Relaxed surfaces of TaC2Sc2 (P-3m1)

Miller indices refer to the conventional cell with roughly a = 3.2 Å, c = 7.8 Å. A slab's termination, or an adsorbate's site, needn't be the most stable one. Unless it was free, the lattice is the bulk crystal's, which may come from another functional.

A (0001) slab (4 C, 4 Sc and 2 Ta atoms), relaxed in r2SCAN:
10
Lattice="3.2232 0 0 -1.6116 2.7914 0 0 0 27.9616" pbc="T T F"
Sc 0 1.861 7.477
C 1.612 0.93 8.691
Ta 0 0 9.984
C 0 1.861 11.256
Sc 1.612 0.93 12.495
Sc 0 1.861 15.466
C 1.612 0.93 16.705
Ta 0 0 17.978
C 0 1.861 19.271
Sc 1.612 0.93 20.484

A (01-13) slab (12 C, 12 Sc and 6 Ta atoms), relaxed in r2SCAN:
30
Lattice="3.2232 0 0 -1.6116 11.5932 0 0 0 25.6218" pbc="T T F"
Sc 0 2.942 7.456
C 1.612 1.476 7.729
Ta 0 0.038 8.216
C 0 10.054 8.285
Sc 1.612 8.577 8.425
Sc 1.612 5.093 9.375
C 0 3.569 9.618
Ta 1.612 2.038 9.978
C 0 0.438 10.237
Sc 0 10.469 10.536
Sc 0 7.114 11.295
C 1.612 5.578 11.557
Ta 0 4.027 11.842
C 1.612 2.478 12.152
Sc 0 0.942 12.406
Sc 1.612 9.14 13.216
C 0 7.604 13.47
Ta 1.612 6.055 13.78
C 0 4.504 14.065
Sc 1.612 2.967 14.326
Sc 0 11.206 15.086
C 1.612 9.644 15.385
Ta 0 8.044 15.644
C 1.612 6.513 16.004
Sc 0 4.989 16.247
Sc 0 1.505 17.196
C 1.612 0.027 17.337
Ta 1.612 10.043 17.406
C 0 8.606 17.893
Sc 1.612 7.14 18.166

A (10-14) slab (14 C, 14 Sc and 7 Ta atoms), relaxed in r2SCAN:
35
Lattice="3.2232 0 0 0 13.7458 0 0 0 30.9368" pbc="T T F"
Sc 1.612 2.489 7.558
Sc 0 0.026 8.896
C 0 2.34 8.958
C 1.612 0.003 10.502
Ta 1.612 2.078 10.512
Sc 1.612 11.541 10.638
C 0 2.314 11.97
Ta 0 0.017 12.119
C 0 11.535 12.185
Sc 0 9.332 12.377
Sc 1.612 2.425 13.483
C 1.612 0.11 13.676
Ta 1.612 11.593 13.782
C 1.612 9.312 13.884
Sc 1.612 7.067 14.054
Sc 0 0.138 15.186
C 0 11.631 15.377
Ta 0 9.352 15.468
C 0 7.073 15.56
Sc 0 4.82 15.751
Sc 1.612 11.637 16.882
C 1.612 9.392 17.053
Ta 1.612 7.111 17.154
C 1.612 4.848 17.261
Sc 1.612 2.533 17.454
Sc 0 9.372 18.56
Ta 0 4.941 18.818
C 0 7.169 18.752
C 0 2.644 18.966
Sc 1.612 7.163 20.299
Ta 1.612 2.88 20.425
C 1.612 4.956 20.435
C 0 2.618 21.979
Sc 0 4.932 22.04
Sc 1.612 2.469 23.379

A (01-12) slab (12 C, 12 Sc and 6 Ta atoms), relaxed in r2SCAN:
30
Lattice="3.2232 0 0 0 9.7695 0 0 0 26.5253" pbc="T T F"
Sc 1.612 5.138 7.403
C 0 6.611 7.548
Sc 1.612 1.425 7.593
C 0 9.67 7.589
Ta 1.612 8.175 7.781
C 1.612 1.569 9.846
Sc 0 6.573 9.838
C 1.612 8.163 9.839
Ta 0 0.016 9.894
Sc 0 3.118 9.867
C 0 0.014 12.099
Ta 1.612 1.596 12.105
C 0 3.169 12.136
Sc 1.612 8.224 12.077
Sc 1.612 4.705 12.206
Sc 0 0.081 14.319
C 1.612 1.617 14.39
Ta 0 3.19 14.42
C 1.612 4.772 14.426
Sc 0 6.331 14.448
Ta 1.612 4.769 16.631
Sc 1.612 1.668 16.658
C 0 3.216 16.679
C 0 6.392 16.686
Sc 1.612 7.982 16.688
Ta 0 6.38 18.745
Sc 0 3.36 18.932
C 1.612 4.885 18.937
C 1.612 7.944 18.977
Sc 0 9.417 19.122
